Relaxed structures from a DFT study of an adlayer of N(CH3)2 on Hf/N-terminated HfN(100)

They can include metastable forms and reference structures, such as a clean host or a free molecule. Learned potentials proposed many of the starting structures, and made any amorphous part.

A slab (C14H42Hf40N47), relaxed in rev-vdW-DF2 with the first 40 atoms held:
143
Lattice="10.1277 0 0 0 10.1277 0 0 0 25" pbc="T T F"
N 0.01 0 6
Hf 5.074 0 6
N 3.048 1.013 6
Hf 8.112 1.013 6
Hf 1.023 2.026 6
N 6.087 2.026 6
Hf 4.061 3.038 6
N 9.125 3.038 6
N 2.035 4.051 6
Hf 7.099 4.051 6
Hf 0.01 5.064 6
N 5.074 5.064 6
Hf 3.048 6.077 6
N 8.112 6.077 6
N 1.023 7.089 6
Hf 6.087 7.089 6
N 4.061 8.102 6
Hf 9.125 8.102 6
Hf 2.035 9.115 6
N 7.099 9.115 6
Hf 0.01 0 8.265
N 5.074 0 8.265
Hf 3.048 1.013 8.265
N 8.112 1.013 8.265
N 1.023 2.026 8.265
Hf 6.087 2.026 8.265
N 4.061 3.038 8.265
Hf 9.125 3.038 8.265
Hf 2.035 4.051 8.265
N 7.099 4.051 8.265
N 0.01 5.064 8.265
Hf 5.074 5.064 8.265
N 3.048 6.077 8.265
Hf 8.112 6.077 8.265
Hf 1.023 7.089 8.265
N 6.087 7.089 8.265
Hf 4.061 8.102 8.265
N 9.125 8.102 8.265
N 2.035 9.115 8.265
Hf 7.099 9.115 8.265
Hf 5.06 0.015 10.493
Hf 8.118 1.02 10.476
Hf 1.046 2 10.503
Hf 4.08 3.042 10.5
Hf 7.088 4.083 10.494
Hf 0.001 5.099 10.51
Hf 3.025 6.096 10.513
Hf 6.092 7.068 10.51
Hf 9.158 8.068 10.521
Hf 2.008 9.092 10.52
N 6.095 2.039 10.608
N 9.134 3.045 10.583
N 2.036 4.046 10.59
N 5.061 5.072 10.602
N 8.111 6.085 10.615
N 1.017 7.082 10.615
N 7.104 9.11 10.578
N 0.003 10.121 10.613
N 3.054 1 10.653
N 4.059 8.112 10.662
N 5.171 0.044 12.68
N 8.108 1.015 12.652
N 1.02 1.989 12.729
N 4.091 3.027 12.748
Hf 9.114 3.049 12.706
N 7.085 4.091 12.706
N 3.001 6.085 12.706
N 6.118 7.111 12.74
N 1.951 9.088 12.725
Hf 7.11 9.14 12.679
N 10.112 5.048 12.784
N 9.131 8.073 12.785
Hf 3.105 0.932 12.903
Hf 2.064 4.023 12.86
Hf 5.066 5.082 12.93
Hf 4.02 8.154 12.95
Hf 0.018 0.036 12.975
Hf 6.103 2.069 12.96
Hf 1.012 7.038 13.138
Hf 8.082 6.069 13.171
H 8.675 1.989 14.616
H 8.142 3.77 14.684
H 5.054 7.581 14.71
H 8.137 8.87 14.721
N 3.653 9.609 14.712
H 3.292 7.066 14.757
H 7.491 0.429 14.927
N 2.139 3.523 14.892
H 5.657 0.097 15.019
H 2.404 1.446 15.037
N 4.755 5.528 14.966
N 9.618 0.209 15.057
N 6.616 2.336 15.086
H 3.921 2.446 15.078
H 0.263 2.628 15.124
C 8.005 2.742 15.095
H 0.295 4.431 15.161
C 4.321 6.858 15.151
H 6.658 7.818 15.195
H 1.613 9.284 15.164
C 8.265 9.839 15.245
N 7.899 6.094 15.307
N 1.075 6.793 15.253
C 2.868 2.413 15.384
H 9.632 8.178 15.418
C 0.821 3.519 15.462
C 4.785 9.886 15.581
C 2.579 9.355 15.662
H 2.51 5.349 15.837
C 7.102 7.137 15.925
C 0.168 7.601 16.045
H 8.409 2.798 16.11
H 5.613 4.02 16.062
C 4.85 4.778 16.195
H 4.28 7.157 16.207
H 2.746 8.439 16.243
H 5.075 9.019 16.203
H 4.503 0.534 16.3
H 0.942 1.079 16.345
H 9.164 4.692 16.335
C 1.828 6.074 16.269
H 8.061 9.595 16.299
H 2.541 0.032 16.415
C 10.077 0.639 16.371
C 6.261 2.06 16.484
H 2.836 2.324 16.494
H 3.904 4.282 16.475
C 8.264 5.284 16.474
H 6.292 6.718 16.537
H 0.84 3.472 16.573
H 7.719 7.737 16.62
H 5.189 2.141 16.673
H 9.711 6.977 16.726
H 0.737 8.283 16.698
H 6.593 1.059 16.819
H 9.4 1.389 16.822
H 7.436 4.621 16.771
H 2.377 6.777 16.93
H 1.139 5.543 16.952
H 5.127 5.415 17.055
H 10.1 9.924 17.086
H 6.747 2.782 17.165
H 8.443 5.928 17.355

A slab (C14H42Hf40N47), relaxed in rev-vdW-DF2 with the first 40 atoms held:
143
Lattice="10.1277 0 0 0 10.1277 0 0 0 25" pbc="T T F"
N 0.01 0 6
Hf 5.074 0 6
N 3.048 1.013 6
Hf 8.112 1.013 6
Hf 1.023 2.026 6
N 6.087 2.026 6
Hf 4.061 3.038 6
N 9.125 3.038 6
N 2.035 4.051 6
Hf 7.099 4.051 6
Hf 0.01 5.064 6
N 5.074 5.064 6
Hf 3.048 6.077 6
N 8.112 6.077 6
N 1.023 7.089 6
Hf 6.087 7.089 6
N 4.061 8.102 6
Hf 9.125 8.102 6
Hf 2.035 9.115 6
N 7.099 9.115 6
Hf 0.01 0 8.265
N 5.074 0 8.265
Hf 3.048 1.013 8.265
N 8.112 1.013 8.265
N 1.023 2.026 8.265
Hf 6.087 2.026 8.265
N 4.061 3.038 8.265
Hf 9.125 3.038 8.265
Hf 2.035 4.051 8.265
N 7.099 4.051 8.265
N 0.01 5.064 8.265
Hf 5.074 5.064 8.265
N 3.048 6.077 8.265
Hf 8.112 6.077 8.265
Hf 1.023 7.089 8.265
N 6.087 7.089 8.265
Hf 4.061 8.102 8.265
N 9.125 8.102 8.265
N 2.035 9.115 8.265
Hf 7.099 9.115 8.265
Hf 8.107 1.01 10.495
Hf 1.035 1.99 10.513
Hf 4.058 3.017 10.507
Hf 7.102 4.061 10.469
Hf 0.033 5.087 10.501
Hf 3.021 6.127 10.525
Hf 6.057 7.106 10.496
Hf 9.177 8.098 10.519
Hf 5.049 10.115 10.505
N 0.002 0.002 10.635
N 3.049 0.992 10.64
N 6.086 2.035 10.614
N 9.137 3.04 10.578
N 2.041 4.047 10.592
N 5.062 5.062 10.555
N 8.115 6.089 10.602
N 1.022 7.088 10.614
N 4.051 8.108 10.595
Hf 2.03 9.089 10.557
N 7.108 9.112 10.577
N 5.15 -0.001 12.691
N 8.074 1.005 12.721
Hf 9.107 3.06 12.712
N 7.091 4.092 12.66
Hf 5.076 5.089 12.698
N 6.038 7.114 12.698
Hf 7.077 9.101 12.693
N 1.02 1.98 12.756
N 4.068 3.009 12.793
N 0.014 5.055 12.76
N 3.041 6.129 12.763
N 9.162 8.11 12.75
N 1.984 9.101 12.771
Hf 3.094 0.933 12.883
Hf 2.051 4.006 12.9
Hf 8.121 6.058 12.938
Hf 6.107 2.105 12.986
Hf 10.073 0.078 13.065
Hf 1.033 7.074 13.135
Hf 4.065 8.1 13.368
H 4.026 5.16 14.621
H 8.084 8.413 14.63
H 8.565 2.234 14.694
H 8.12 4.027 14.704
H 5.857 5.562 14.743
N 3.671 9.88 14.774
H 6.372 7.83 14.886
N 2.018 3.753 14.956
N 7.906 6.356 15.034
H 5.48 0.836 15.067
N 6.518 2.649 15.07
C 7.907 3.026 15.135
H 0.047 3.081 15.095
H 7.514 0.102 15.213
N 9.603 0.538 15.156
H 0.237 4.849 15.241
C 4.825 5.729 15.16
N 1.09 6.997 15.246
C 7.426 7.714 15.184
H 1.646 9.618 15.209
H 3.938 3.13 15.324
N 4.474 7.125 15.294
H 9.701 8.453 15.351
C 4.897 0.035 15.522
C 0.683 3.881 15.501
H 5.573 9.304 15.612
C 2.61 9.558 15.712
H 1.253 1.468 15.794
C 8.371 0.268 15.875
C 3.001 3.25 15.871
H 2.607 5.674 15.897
C 0.16 7.814 16
H 4.866 5.211 16.129
H 2.686 8.543 16.097
C 0.333 1.058 16.203
H 8.281 3.082 16.169
H 7.503 8.053 16.223
H 2.748 2.27 16.32
C 7.934 5.708 16.341
C 1.847 6.335 16.291
C 5.998 2.672 16.436
H 8.107 1.114 16.527
H 4.998 2.259 16.517
H 7.06 5.066 16.517
H 8.832 5.096 16.486
H 2.627 0.125 16.567
H 4.659 0.337 16.555
H 0.668 3.766 16.598
H 9.633 7.192 16.623
H 8.486 9.542 16.567
H 3.184 3.932 16.732
C 4.697 7.447 16.713
H 0.701 8.468 16.71
H 9.943 1.854 16.769
H 5.962 3.692 16.863
H 1.172 5.755 16.949
H 0.581 0.286 16.957
H 2.307 7.078 16.962
H 5.77 7.51 16.969
H 4.243 8.383 17.035
H 6.637 2.08 17.122
H 7.924 6.452 17.156
H 4.28 6.652 17.357

A slab (C14H42Hf40N47), relaxed in rev-vdW-DF2 with the first 40 atoms held:
143
Lattice="10.1277 0 0 0 10.1277 0 0 0 25" pbc="T T F"
N 0.01 0 6
Hf 5.074 0 6
N 3.048 1.013 6
Hf 8.112 1.013 6
Hf 1.023 2.026 6
N 6.087 2.026 6
Hf 4.061 3.038 6
N 9.125 3.038 6
N 2.035 4.051 6
Hf 7.099 4.051 6
Hf 0.01 5.064 6
N 5.074 5.064 6
Hf 3.048 6.077 6
N 8.112 6.077 6
N 1.023 7.089 6
Hf 6.087 7.089 6
N 4.061 8.102 6
Hf 9.125 8.102 6
Hf 2.035 9.115 6
N 7.099 9.115 6
Hf 0.01 0 8.265
N 5.074 0 8.265
Hf 3.048 1.013 8.265
N 8.112 1.013 8.265
N 1.023 2.026 8.265
Hf 6.087 2.026 8.265
N 4.061 3.038 8.265
Hf 9.125 3.038 8.265
Hf 2.035 4.051 8.265
N 7.099 4.051 8.265
N 0.01 5.064 8.265
Hf 5.074 5.064 8.265
N 3.048 6.077 8.265
Hf 8.112 6.077 8.265
Hf 1.023 7.089 8.265
N 6.087 7.089 8.265
Hf 4.061 8.102 8.265
N 9.125 8.102 8.265
N 2.035 9.115 8.265
Hf 7.099 9.115 8.265
Hf 8.053 0.985 10.47
Hf 1.051 2.015 10.467
Hf 4.08 3.009 10.504
Hf 7.098 4.083 10.485
Hf 0.01 5.1 10.501
Hf 3.028 6.119 10.527
Hf 6.087 7.138 10.543
Hf 9.116 8.05 10.507
Hf 2.076 9.081 10.52
N 0.006 10.114 10.543
N 6.087 2.039 10.623
N 9.126 3.033 10.553
N 2.041 4.051 10.623
N 5.065 5.079 10.584
N 8.104 6.076 10.615
N 1.016 7.089 10.619
N 4.071 8.105 10.648
N 7.106 9.11 10.638
Hf 5.07 10.113 10.556
N 3.055 1.003 10.665
N 8.105 1.005 12.632
N 0.956 1.977 12.648
Hf 0.021 10.103 12.65
N 5.17 0.028 12.737
N 4.114 3.037 12.746
Hf 9.111 3.034 12.665
N 7.096 4.088 12.685
Hf 5.065 5.09 12.717
N 3.014 6.101 12.745
N 9.126 8.069 12.731
N 1.983 9.079 12.728
Hf 2.021 3.987 12.834
N 0.001 5.034 12.812
N 6.091 7.137 12.806
Hf 3.008 1.071 13.026
Hf 6.101 2.097 12.995
Hf 7.161 9.17 13.031
Hf 8.093 6.063 13.101
Hf 0.999 7.049 13.104
Hf 4.027 8.17 13.288
H 8.421 1.761 14.472
H 9.61 0.705 14.565
H 3.926 5.168 14.59
H 9.958 9.044 14.647
H 8.41 3.575 14.709
N 3.552 9.917 14.727
N 2.282 2.707 14.761
H 5.714 5.612 14.778
H 0.222 2.33 14.928
H 2.052 5.106 14.996
H 1.532 0.263 15.061
N 6.612 2.509 15.125
C 8.038 2.582 15.087
N 7.95 9.555 15.105
C 9.338 9.863 15.081
H 5.29 0.926 15.239
H 4.288 3.058 15.204
C 4.665 5.789 15.158
N 7.994 6.008 15.212
N 0.941 6.904 15.248
N 4.269 7.165 15.222
H 5.448 9.323 15.396
C 4.742 0.025 15.526
H 6.496 7.469 15.502
H 1.991 8.738 15.46
C 2.332 9.773 15.497
C 1.08 2.547 15.566
H 9.564 4.665 15.649
C 3.341 2.914 15.724
C 1.695 5.789 15.784
H 8.52 2.468 16.074
H 0.854 3.453 16.146
C 8.736 5.175 16.139
H 4.679 5.303 16.141
C 7.147 6.804 16.073
H 9.767 10.053 16.075
H 9.416 7.811 16.217
H 1.168 1.737 16.314
H 3.427 2.044 16.4
H 3.161 3.788 16.383
H 2.571 6.101 16.356
C 0.333 7.561 16.408
C 6.167 2.866 16.474
H 1.081 5.191 16.472
C 7.463 9.831 16.463
H 2.45 10.116 16.539
H 4.51 0.086 16.6
H 7.098 0.732 16.576
H 5.87 3.924 16.586
H 8.08 4.436 16.625
C 4.185 7.576 16.627
H 6.521 6.158 16.722
H 0.849 8.479 16.736
H 5.33 2.249 16.817
H 7.752 7.404 16.772
H 3.344 8.247 16.822
H 6.654 9.166 16.772
H 9.136 5.772 16.969
H 5.097 8.075 16.996
H 6.978 2.705 17.206
H 8.27 9.682 17.204
H 4.049 6.704 17.291
H 0.375 6.904 17.289

A slab (C14H42Hf40N47), relaxed in rev-vdW-DF2 with the first 40 atoms held:
143
Lattice="10.1277 0 0 0 10.1277 0 0 0 25" pbc="T T F"
N 0.01 0 6
Hf 5.074 0 6
N 3.048 1.013 6
Hf 8.112 1.013 6
Hf 1.023 2.026 6
N 6.087 2.026 6
Hf 4.061 3.038 6
N 9.125 3.038 6
N 2.035 4.051 6
Hf 7.099 4.051 6
Hf 0.01 5.064 6
N 5.074 5.064 6
Hf 3.048 6.077 6
N 8.112 6.077 6
N 1.023 7.089 6
Hf 6.087 7.089 6
N 4.061 8.102 6
Hf 9.125 8.102 6
Hf 2.035 9.115 6
N 7.099 9.115 6
Hf 0.01 0 8.265
N 5.074 0 8.265
Hf 3.048 1.013 8.265
N 8.112 1.013 8.265
N 1.023 2.026 8.265
Hf 6.087 2.026 8.265
N 4.061 3.038 8.265
Hf 9.125 3.038 8.265
Hf 2.035 4.051 8.265
N 7.099 4.051 8.265
N 0.01 5.064 8.265
Hf 5.074 5.064 8.265
N 3.048 6.077 8.265
Hf 8.112 6.077 8.265
Hf 1.023 7.089 8.265
N 6.087 7.089 8.265
Hf 4.061 8.102 8.265
N 9.125 8.102 8.265
N 2.035 9.115 8.265
Hf 7.099 9.115 8.265
Hf 5.111 0.018 10.512
Hf 8.111 1.006 10.53
Hf 0.986 2.046 10.525
Hf 4.023 3.05 10.495
Hf 7.105 3.996 10.483
Hf 0.052 5.029 10.5
Hf 3.028 6.071 10.495
Hf 6.064 7.138 10.488
Hf 9.146 8.137 10.502
Hf 2.048 9.097 10.508
N 3.044 1.008 10.574
N 6.078 2.033 10.646
N 9.112 3.032 10.618
N 2.029 4.048 10.592
N 5.079 5.071 10.563
N 8.111 6.077 10.584
N 1.025 7.075 10.645
N 4.068 8.12 10.605
N 7.112 9.115 10.619
N 0.019 0.007 10.652
Hf 3.041 1.036 12.716
N 3.996 3.06 12.687
N 7.077 4.085 12.688
N 10.088 5.041 12.692
Hf 5.037 5.071 12.687
N 3.103 6.078 12.703
Hf 8.105 6.079 12.652
N 9.144 8.068 12.707
N 2.078 9.115 12.715
N 5.097 0.056 12.794
N 8.11 1.01 12.812
N 0.984 2.039 12.784
N 6.102 7.074 12.751
Hf 1.089 7.015 12.926
Hf 6.04 2.069 13.027
Hf 9.047 3.057 13.008
Hf 4.125 8.146 12.971
Hf 7.149 9.11 13.008
Hf 0.046 10.108 13.006
Hf 1.98 4.024 13.333
H 2.009 1.012 14.689
H 3.775 1.668 14.689
H 4.211 4.294 14.666
H 5.988 4.786 14.659
H 0.013 7.656 14.669
H 1.812 8.071 14.68
N 1.481 5.652 14.786
N 8.575 3.308 15.041
H 9.543 5.563 14.96
N 7.508 8.833 15.04
N 5.591 2.729 15.073
C 5.221 4.11 15.117
H 3.28 6.607 15.118
N 4.408 8.171 15.069
C 0.808 8.274 15.139
N 0.469 9.654 15.127
H 6.921 0.699 15.243
H 9.435 1.416 15.233
C 2.754 1.708 15.159
H 8.453 6.984 15.241
N 2.253 3.047 15.287
H 5.949 6.768 15.312
H 7.587 5.145 15.432
H 2.891 9.576 15.406
C 0.3 5.4 15.574
C 2.591 5.975 15.665
C 9.165 2.283 15.849
C 7.959 4.248 15.944
H 0.243 4.369 15.912
C 5.216 7.319 15.905
C 8.126 7.831 15.856
C 7.088 9.93 15.858
H 3.134 5.111 16.035
C 3.623 8.989 15.958
H 2.941 1.246 16.134
H 5.134 4.512 16.137
H 0.895 7.863 16.151
H 4.997 1.203 16.436
C 5.54 2.154 16.415
H 10.069 2.642 16.371
H 9 8.223 16.398
H 6.162 9.721 16.417
C 0.558 0.011 16.507
H 7.126 3.799 16.495
H 0.238 6.06 16.46
H 4.609 6.598 16.486
H 7.854 0.069 16.608
H 0.852 1.056 16.566
H 8.477 1.919 16.633
H 2.251 6.516 16.567
H 7.472 7.407 16.638
H 4.251 9.669 16.564
C 2.247 3.33 16.733
H 8.659 4.596 16.728
H 5.736 7.914 16.67
H 3.068 8.371 16.695
H 6.532 1.962 16.856
H 1.62 4.169 17.033
H 5.019 2.824 17.117
H 3.258 3.542 17.132
H 1.31 9.57 17.078
H 9.733 10.04 17.061
H 1.887 2.453 17.303

A slab (C16H48Hf40N48), relaxed in rev-vdW-DF2 with the first 40 atoms held:
152
Lattice="10.1277 0 0 0 10.1277 0 0 0 25" pbc="T T F"
N 0.01 0 6
Hf 5.074 0 6
N 3.048 1.013 6
Hf 8.112 1.013 6
Hf 1.023 2.026 6
N 6.087 2.026 6
Hf 4.061 3.038 6
N 9.125 3.038 6
N 2.035 4.051 6
Hf 7.099 4.051 6
Hf 0.01 5.064 6
N 5.074 5.064 6
Hf 3.048 6.077 6
N 8.112 6.077 6
N 1.023 7.089 6
Hf 6.087 7.089 6
N 4.061 8.102 6
Hf 9.125 8.102 6
Hf 2.035 9.115 6
N 7.099 9.115 6
Hf 0.01 0 8.265
N 5.074 0 8.265
Hf 3.048 1.013 8.265
N 8.112 1.013 8.265
N 1.023 2.026 8.265
Hf 6.087 2.026 8.265
N 4.061 3.038 8.265
Hf 9.125 3.038 8.265
Hf 2.035 4.051 8.265
N 7.099 4.051 8.265
N 0.01 5.064 8.265
Hf 5.074 5.064 8.265
N 3.048 6.077 8.265
Hf 8.112 6.077 8.265
Hf 1.023 7.089 8.265
N 6.087 7.089 8.265
Hf 4.061 8.102 8.265
N 9.125 8.102 8.265
N 2.035 9.115 8.265
Hf 7.099 9.115 8.265
Hf 5.05 0.01 10.548
Hf 8.049 0.998 10.502
Hf 1.056 1.995 10.478
Hf 4.074 3.007 10.505
Hf 7.071 4.052 10.507
Hf 0.021 5.091 10.472
Hf 3.065 6.088 10.532
Hf 6.086 7.114 10.52
Hf 9.114 8.116 10.509
Hf 2.062 9.101 10.544
N 0.006 0.003 10.551
N 3.039 1.006 10.579
N 6.081 2.029 10.58
N 9.126 3.027 10.638
N 2.048 4.046 10.561
N 5.07 5.054 10.632
N 8.116 6.079 10.6
N 1.025 7.092 10.642
N 7.081 9.122 10.603
N 4.072 8.104 10.676
N 0.031 4.995 12.612
N 5.005 0.055 12.746
N 8.059 1.036 12.712
N 1.039 1.985 12.698
Hf 2.051 4.005 12.702
N 7.114 4.055 12.713
N 3.052 6.026 12.747
N 6.126 7.045 12.718
N 9.066 8.197 12.718
Hf 10.12 10.125 12.69
N 4.031 3.002 12.768
Hf 8.115 6.125 12.784
N 2.022 9.158 12.801
Hf 6.049 2.035 12.928
Hf 9.169 3.04 12.856
Hf 4.169 8.123 12.95
Hf 5.079 5.022 13.085
Hf 0.939 6.949 13.226
Hf 7.109 9.214 13.336
Hf 2.888 1.01 13.393
H 9.462 1.105 14.467
H 1.151 4.74 14.528
H 2.029 3.095 14.666
H 7.475 5.564 14.711
N 9.471 6.331 14.681
H 3.843 6.911 14.685
H 3.089 8.607 14.703
H 10.089 9.51 14.694
H 8.793 4.323 14.76
N 5.58 8.582 14.796
N 6.005 2.228 14.989
C 9.377 0.176 15.076
H 3.963 2.667 15.063
C 1.186 3.76 15.085
C 8.536 5.341 15.056
H 6.373 6.715 15.077
N 10.086 3.099 15.182
N 4.998 4.97 15.238
N 1.798 7.039 15.189
C 3.097 7.591 15.166
H 4.198 10.104 15.236
H 2.926 5.294 15.348
H 8.238 7.865 15.315
N 8.06 9.835 15.282
N 2.227 0.875 15.546
H 8.008 2.005 15.5
H 1.484 9.011 15.526
C 9.165 7.39 15.6
H 9.938 8.147 15.624
C 4.776 2.314 15.709
C 6.013 7.535 15.676
C 5.09 9.632 15.655
H 5.843 0.266 15.765
H 6.858 4.312 15.881
H 9.88 0.488 15.99
C 7.038 2.106 15.972
H 1.587 4.074 16.049
C 3.786 5.107 15.986
H 8.403 5.329 16.145
H 4.503 1.375 16.174
H 3.506 7.777 16.16
C 1.839 9.773 16.211
C 6.005 4.835 16.27
H 5.189 7.182 16.309
H 6.79 7.843 16.375
H 6.848 1.254 16.626
H 2.724 2.719 16.582
H 4.842 2.987 16.562
C 9.687 3.061 16.588
H 3.586 4.232 16.628
H 0.661 5.922 16.593
C 1.41 6.72 16.566
H 9.046 6.999 16.623
H 7.067 2.932 16.686
H 6.342 5.777 16.727
H 3.881 5.936 16.711
H 4.805 9.255 16.655
C 7.956 9.639 16.746
C 2.383 1.706 16.75
H 8.781 3.642 16.81
H 2.677 9.368 16.812
H 9.482 2.045 16.967
H 1.044 9.943 16.964
H 5.625 4.267 17.135
H 1 7.59 17.108
H 8.491 8.75 17.116
H 6.931 9.562 17.117
H 0.341 3.481 17.24
H 2.267 6.385 17.163
H 8.421 0.357 17.279
H 1.428 1.754 17.294
H 3.095 1.236 17.462

A slab (C16H48Hf40N48), relaxed in rev-vdW-DF2 with the first 40 atoms held:
152
Lattice="10.1277 0 0 0 10.1277 0 0 0 25" pbc="T T F"
N 0.01 0 6
Hf 5.074 0 6
N 3.048 1.013 6
Hf 8.112 1.013 6
Hf 1.023 2.026 6
N 6.087 2.026 6
Hf 4.061 3.038 6
N 9.125 3.038 6
N 2.035 4.051 6
Hf 7.099 4.051 6
Hf 0.01 5.064 6
N 5.074 5.064 6
Hf 3.048 6.077 6
N 8.112 6.077 6
N 1.023 7.089 6
Hf 6.087 7.089 6
N 4.061 8.102 6
Hf 9.125 8.102 6
Hf 2.035 9.115 6
N 7.099 9.115 6
Hf 0.01 0 8.265
N 5.074 0 8.265
Hf 3.048 1.013 8.265
N 8.112 1.013 8.265
N 1.023 2.026 8.265
Hf 6.087 2.026 8.265
N 4.061 3.038 8.265
Hf 9.125 3.038 8.265
Hf 2.035 4.051 8.265
N 7.099 4.051 8.265
N 0.01 5.064 8.265
Hf 5.074 5.064 8.265
N 3.048 6.077 8.265
Hf 8.112 6.077 8.265
Hf 1.023 7.089 8.265
N 6.087 7.089 8.265
Hf 4.061 8.102 8.265
N 9.125 8.102 8.265
N 2.035 9.115 8.265
Hf 7.099 9.115 8.265
Hf 5.056 0.009 10.54
Hf 8.055 1.005 10.502
Hf 1.041 2.002 10.475
Hf 4.076 3.005 10.498
Hf 7.085 4.045 10.507
Hf 0.015 5.096 10.482
Hf 3.06 6.096 10.516
Hf 6.097 7.107 10.515
Hf 9.119 8.114 10.505
Hf 2.058 9.09 10.539
N 0.009 0.003 10.56
N 3.032 1 10.619
N 6.078 2.029 10.597
N 9.127 3.034 10.645
N 2.045 4.049 10.566
N 5.076 5.05 10.634
N 8.121 6.081 10.615
N 1.023 7.092 10.619
N 7.081 9.122 10.618
N 4.078 8.104 10.671
N 0.023 5.031 12.644
N 5.007 0.059 12.729
N 8.073 1.036 12.689
N 1.016 1.998 12.67
N 4.018 2.998 12.749
Hf 2.057 4.027 12.694
N 7.12 4.042 12.716
N 3.056 6.058 12.708
N 6.141 7.017 12.697
N 9.067 8.211 12.703
Hf 10.117 10.114 12.698
Hf 8.144 6.148 12.818
N 2.028 9.099 12.826
Hf 9.148 3.028 12.908
Hf 4.15 8.074 12.938
Hf 5.986 2.021 12.976
Hf 5.149 5.032 13.029
Hf 2.905 1.002 13.245
Hf 0.972 6.96 13.283
Hf 7.097 9.225 13.26
H 9.593 1.111 14.532
H 1.151 4.703 14.528
H 1.934 3 14.589
H 3.121 4.957 14.741
H 7.523 5.497 14.728
N 5.588 8.534 14.71
H 9.982 9.434 14.708
H 7.978 2.087 14.808
H 9.007 4.476 14.809
N 9.443 6.514 14.768
H 3.972 6.662 14.77
H 3.237 8.341 14.845
C 1.17 3.703 15.044
H 6.487 6.716 15.036
C 9.359 0.169 15.087
N 5.897 2.174 15.057
N 10.045 3.087 15.146
H 3.762 3.329 15.121
C 8.598 5.441 15.116
H 4.155 10.027 15.109
H 7.325 3.706 15.24
N 5.179 4.919 15.19
N 1.888 6.803 15.225
N 7.985 9.961 15.228
C 3.209 7.307 15.254
H 1.642 8.979 15.254
N 2.271 0.875 15.424
C 7.213 2.634 15.382
C 3.843 4.394 15.357
H 8.506 8.217 15.516
C 5.057 9.583 15.537
H 5.78 0.247 15.591
C 6.13 7.558 15.613
C 9.292 7.529 15.795
H 0.083 8.088 15.948
H 9.846 0.382 16.04
H 1.603 3.977 16.005
C 1.946 9.708 15.999
H 4.256 1.445 16.079
H 8.424 5.386 16.198
H 6.942 7.939 16.233
C 5.147 2.015 16.283
H 5.366 7.213 16.315
H 3.587 7.447 16.276
H 7.43 2.398 16.426
H 3.495 4.542 16.393
C 5.79 5.008 16.518
H 2.674 2.665 16.596
C 9.658 3.056 16.558
H 6.655 5.663 16.562
H 0.611 5.813 16.609
C 1.528 6.407 16.582
H 4.798 9.23 16.551
H 2.787 9.313 16.596
C 2.309 1.648 16.68
H 1.128 9.788 16.74
C 7.762 9.943 16.69
H 4.824 2.938 16.767
H 8.803 3.703 16.806
H 9.035 7.075 16.768
H 9.395 2.049 16.914
H 6.131 4.054 16.936
H 2.331 5.804 17.044
H 6.74 9.737 16.994
H 8.035 0.784 17.141
H 5.737 1.483 17.055
H 1.311 1.656 17.14
H 0.348 3.407 17.204
H 5.056 5.411 17.248
H 8.402 9.195 17.2
H 1.391 7.279 17.251
H 2.962 1.143 17.424
